Relaxed structures: F-43m CdTe(110) on R-3m RbSmS2(10-14)

4 cells of CdTe(110) on 3 of RbSmS2(10-14), with [1-10] along [20-2-1]; the film is strained by −2.4% and −4.9% in the plane and +4.1% along its normal. The learned potential PET-MAD placed the film on the substrate, for up to three pairs of terminations. DFT then relaxed up to 6 Å on each side of the interface, with the rest of the substrate held and the rest of the film rigid, and the same atoms of each slab alone.

The interface (40 Cd, 18 Rb, 36 S, 18 Sm and 40 Te atoms), relaxed in r2SCAN+rVV10:
152
Lattice="0 9.0048 0 -12.4148 0 0 0 0 53.76" pbc="T T F"
S -12.413 2.267 6.819
S -8.274 2.267 6.819
S -4.136 2.267 6.819
Rb -10.341 8.538 6.798
Rb -6.202 8.538 6.798
Rb -2.064 8.538 6.798
Sm -10.347 3.978 7.24
Sm -6.208 3.978 7.24
Sm -2.07 3.978 7.24
S -12.413 5.889 7.235
S -8.275 5.889 7.235
S -4.136 5.889 7.235
S -10.345 4.085 9.867
S -6.207 4.085 9.867
S -2.068 4.085 9.867
Rb -8.275 1.409 9.974
Rb -4.137 1.409 9.974
Rb 0.001 1.409 9.974
Sm -8.277 5.984 9.983
Sm -4.139 5.984 9.983
Sm -0.001 5.984 9.983
S -10.346 7.82 10.2
S -6.208 7.82 10.2
S -2.07 7.82 10.2
S -8.277 5.892 12.751
S -4.138 5.892 12.751
S 0 5.892 12.751
Rb -10.346 3.299 12.964
Rb -6.207 3.299 12.964
Rb -2.069 3.299 12.964
Sm -10.346 7.802 12.964
Sm -6.207 7.802 12.964
Sm -2.069 7.802 12.964
S -8.277 0.707 13.178
S -4.138 0.707 13.178
S 0 0.707 13.178
S -10.346 7.793 15.789
S -6.207 7.793 15.789
S -2.069 7.793 15.789
Sm -8.277 0.699 16.002
Sm -4.138 0.699 16.002
Sm 0 0.699 16.002
Rb -8.277 5.201 16.002
Rb -4.138 5.201 16.002
Rb 0 5.201 16.002
S -10.346 2.609 16.216
S -6.207 2.609 16.216
S -2.069 2.609 16.216
S -12.412 0.651 18.821
S -8.265 0.651 18.817
S -4.165 0.655 18.801
Sm -2.075 2.52 19.006
Sm -6.215 2.575 19.047
Rb -2.053 7.085 18.97
Sm -10.348 2.525 19.052
Rb -10.386 7.108 19.097
Rb -6.193 7.077 19.099
S -12.406 4.463 19.158
S -4.152 4.473 19.207
S -8.286 4.509 19.319
S -10.394 2.547 21.831
S -2.048 2.507 21.754
S -6.199 2.571 21.845
Sm -0.086 4.47 21.842
Sm -4.044 4.439 21.964
S -2.068 6.308 22.043
Rb -8.204 8.966 22.04
Rb -4.152 8.966 21.981
Sm -8.302 4.38 22.081
S -10.46 6.298 22.359
Rb -0.097 8.986 22.609
S -6.153 6.246 22.67
Cd -4.929 6.379 24.941
Cd -10.556 6.32 24.994
Te -3.109 4.172 25.117
Te -9.038 4.01 25.245
Te -3.031 8.511 25.169
Te -9.241 8.737 25.261
Cd -4.313 1.825 25.851
Cd -10.646 1.94 26.016
Te -12.262 6.342 27.434
Te -6.125 6.415 27.544
Cd -1.76 4.33 27.596
Cd -1.717 8.409 27.624
Te -6.33 1.843 27.724
Cd -7.791 4.234 27.733
Cd -7.912 8.518 27.671
Te -0.299 1.886 27.766
Cd -11.021 1.863 30.035
Cd -4.814 1.863 30.035
Te -9.377 4.114 30.034
Te -3.17 4.114 30.034
Cd -11.021 6.365 30.035
Cd -4.814 6.365 30.035
Te -9.377 8.617 30.034
Te -3.17 8.617 30.034
Te -6.273 1.863 32.437
Te -0.066 1.863 32.437
Cd -7.917 4.114 32.438
Cd -1.71 4.114 32.438
Te -6.273 6.365 32.437
Te -0.066 6.365 32.437
Cd -7.917 8.617 32.438
Cd -1.71 8.617 32.438
Cd -11.021 1.863 34.841
Cd -4.814 1.863 34.841
Te -9.377 4.114 34.84
Te -3.17 4.114 34.84
Cd -11.021 6.365 34.841
Cd -4.814 6.365 34.841
Te -9.377 8.617 34.84
Te -3.17 8.617 34.84
Te -6.273 1.863 37.243
Te -0.066 1.863 37.243
Cd -7.917 4.114 37.244
Cd -1.71 4.114 37.244
Te -6.273 6.365 37.243
Te -0.066 6.365 37.243
Cd -7.917 8.617 37.244
Cd -1.71 8.617 37.244
Cd -11.021 1.863 39.647
Cd -4.814 1.863 39.647
Te -9.377 4.114 39.646
Te -3.17 4.114 39.646
Cd -11.021 6.365 39.647
Cd -4.814 6.365 39.647
Te -9.377 8.617 39.646
Te -3.17 8.617 39.646
Te -6.273 1.863 42.049
Te -0.066 1.863 42.049
Cd -7.917 4.114 42.05
Cd -1.71 4.114 42.05
Te -6.273 6.365 42.049
Te -0.066 6.365 42.049
Cd -7.917 8.617 42.05
Cd -1.71 8.617 42.05
Te -9.454 4.128 44.375
Te -3.247 4.128 44.375
Te -9.454 8.631 44.375
Te -3.247 8.631 44.375
Cd -11.123 1.878 44.55
Cd -4.916 1.878 44.55
Cd -11.123 6.38 44.55
Cd -4.916 6.38 44.55
Cd -7.44 4.129 46.253
Cd -1.232 4.129 46.253
Cd -7.44 8.631 46.253
Cd -1.232 8.631 46.253
Te -12.302 1.877 47.091
Te -6.094 1.877 47.091
Te -12.302 6.379 47.091
Te -6.094 6.379 47.091

The strained slab of F-43m CdTe(110) alone (40 Cd and 40 Te atoms), relaxed in r2SCAN+rVV10:
80
Lattice="0 9.0048 0 -12.4148 0 0 0 0 35.84" pbc="T T F"
Te -9.214 4.095 6.869
Te -3.006 4.089 6.87
Te -9.213 8.597 6.87
Te -3.002 8.593 6.87
Cd -10.558 1.845 7.714
Cd -4.352 1.838 7.713
Cd -10.559 6.347 7.713
Cd -4.349 6.343 7.712
Cd -8.034 4.097 9.409
Cd -1.825 4.091 9.41
Cd -8.032 8.599 9.409
Cd -1.825 8.593 9.41
Te -6.363 1.844 9.589
Te -0.154 1.839 9.59
Te -6.362 6.346 9.588
Te -0.154 6.343 9.589
Cd -11.029 1.828 11.915
Cd -4.822 1.828 11.915
Te -9.385 4.079 11.914
Te -3.178 4.079 11.914
Cd -11.029 6.33 11.915
Cd -4.822 6.33 11.915
Te -9.385 8.581 11.914
Te -3.178 8.581 11.914
Te -6.282 1.828 14.317
Te -0.074 1.828 14.317
Cd -7.926 4.079 14.318
Cd -1.718 4.079 14.318
Te -6.282 6.33 14.317
Te -0.074 6.33 14.317
Cd -7.926 8.581 14.318
Cd -1.718 8.581 14.318
Cd -11.029 1.828 16.721
Cd -4.822 1.828 16.721
Te -9.385 4.079 16.72
Te -3.178 4.079 16.72
Cd -11.029 6.33 16.721
Cd -4.822 6.33 16.721
Te -9.385 8.581 16.72
Te -3.178 8.581 16.72
Te -6.282 1.828 19.123
Te -0.074 1.828 19.123
Cd -7.926 4.079 19.124
Cd -1.718 4.079 19.124
Te -6.282 6.33 19.123
Te -0.074 6.33 19.123
Cd -7.926 8.581 19.124
Cd -1.718 8.581 19.124
Cd -11.029 1.828 21.527
Cd -4.822 1.828 21.527
Te -9.385 4.079 21.526
Te -3.178 4.079 21.526
Cd -11.029 6.33 21.527
Cd -4.822 6.33 21.527
Te -9.385 8.581 21.526
Te -3.178 8.581 21.526
Te -6.282 1.828 23.929
Te -0.074 1.828 23.929
Cd -7.926 4.079 23.93
Cd -1.718 4.079 23.93
Te -6.282 6.33 23.929
Te -0.074 6.33 23.929
Cd -7.926 8.581 23.93
Cd -1.718 8.581 23.93
Te -9.463 4.093 26.255
Te -3.255 4.093 26.255
Te -9.463 8.595 26.255
Te -3.255 8.595 26.255
Cd -11.132 1.842 26.43
Cd -4.924 1.842 26.43
Cd -11.132 6.345 26.43
Cd -4.924 6.345 26.43
Cd -7.448 4.093 28.133
Cd -1.241 4.093 28.133
Cd -7.448 8.596 28.133
Cd -1.241 8.596 28.133
Te -12.31 1.841 28.971
Te -6.103 1.841 28.971
Te -12.31 6.344 28.971
Te -6.103 6.344 28.971
